Relaxed surfaces of Sc3Zr2Sb3 (P63/mcm)

Miller indices refer to the conventional cell with roughly a = 8.5 Å, c = 5.9 Å. A slab's termination, or an adsorbate's site, needn't be the most stable one. Unless it was free, the lattice is the bulk crystal's, which may come from another functional.

A (10-10) slab (6 Sb, 6 Sc and 4 Zr atoms), relaxed in RPBE with the first 6 atoms held:
16
Lattice="5.8916 0 0 0 8.5867 0 0 0 20.5455" pbc="T T F"
Sc 1.473 1.092 9.391
Sc 4.419 7.495 9.391
Zr 0 4.293 9.979
Zr 2.946 4.293 9.979
Sb 4.419 1.648 10.354
Sb 1.473 6.939 10.354
Sb 1.473 3.09 7.378
Sb 4.419 5.496 7.378
Sc 4.419 2.59 7.59
Sc 1.473 5.996 7.59
Zr 0 0 12.339
Zr 2.946 0 12.339
Sb 1.473 2.643 12.554
Sb 4.419 5.944 12.554
Sc 4.419 3.07 12.853
Sc 1.473 5.517 12.853

A (10-10) slab (6 Sb, 6 Sc and 4 Zr atoms), relaxed in RPBE with the first 8 atoms held:
16
Lattice="5.8916 0 0 0 8.5867 0 0 0 20.5455" pbc="T T F"
Sb 1.473 3.09 6.128
Sb 4.419 5.496 6.128
Sc 4.419 2.59 6.34
Sc 1.473 5.996 6.34
Sc 1.473 1.092 8.141
Sc 4.419 7.495 8.141
Zr 0 4.293 8.729
Zr 2.946 4.293 8.729
Sb 4.419 1.635 8.96
Sb 1.473 6.952 8.96
Zr 0 0 10.993
Zr 2.946 0 10.993
Sb 1.473 2.636 11.253
Sb 4.419 5.95 11.253
Sc 4.419 3.059 11.496
Sc 1.473 5.528 11.496

A (10-10) slab (6 Sb, 6 Sc and 4 Zr atoms), relaxed in RPBE with the first 8 atoms held:
16
Lattice="5.8916 0 0 0 8.5867 0 0 0 20.5455" pbc="T T F"
Sc 4.419 3.07 6.443
Sc 1.473 5.517 6.443
Sb 1.473 2.643 6.741
Sb 4.419 5.944 6.741
Zr 0 0 6.957
Zr 2.946 0 6.957
Sb 4.419 1.648 8.941
Sb 1.473 6.939 8.941
Zr 0 4.293 9.187
Zr 2.946 4.293 9.187
Sc 1.473 1.246 9.514
Sc 4.419 7.341 9.514
Sc 4.419 2.784 11.631
Sc 1.473 5.802 11.631
Sb 1.473 2.926 11.831
Sb 4.419 5.661 11.831

A (10-10) slab with O added as an adsorbate (1 O, 6 Sb, 6 Sc and 4 Zr atoms), relaxed in RPBE with the first 8 atoms held:
17
Lattice="5.8916 0 0 0 8.5867 0 0 0 20.5455" pbc="T T F"
Sb 1.473 3.09 6.128
Sb 4.419 5.496 6.128
Sc 4.419 2.59 6.34
Sc 1.473 5.996 6.34
Sc 1.473 1.092 8.141
Sc 4.419 7.495 8.141
Zr 0 4.293 8.729
Zr 2.946 4.293 8.729
Sb 4.419 1.631 8.994
Sb 1.473 6.96 8.957
Sb 4.419 5.904 10.965
Zr 0.035 8.583 11.094
Zr 2.911 8.583 11.094
Sb 1.473 2.715 11.178
Sc 4.419 3.033 11.548
Sc 1.473 5.733 11.641
O 1.473 7.614 12.36
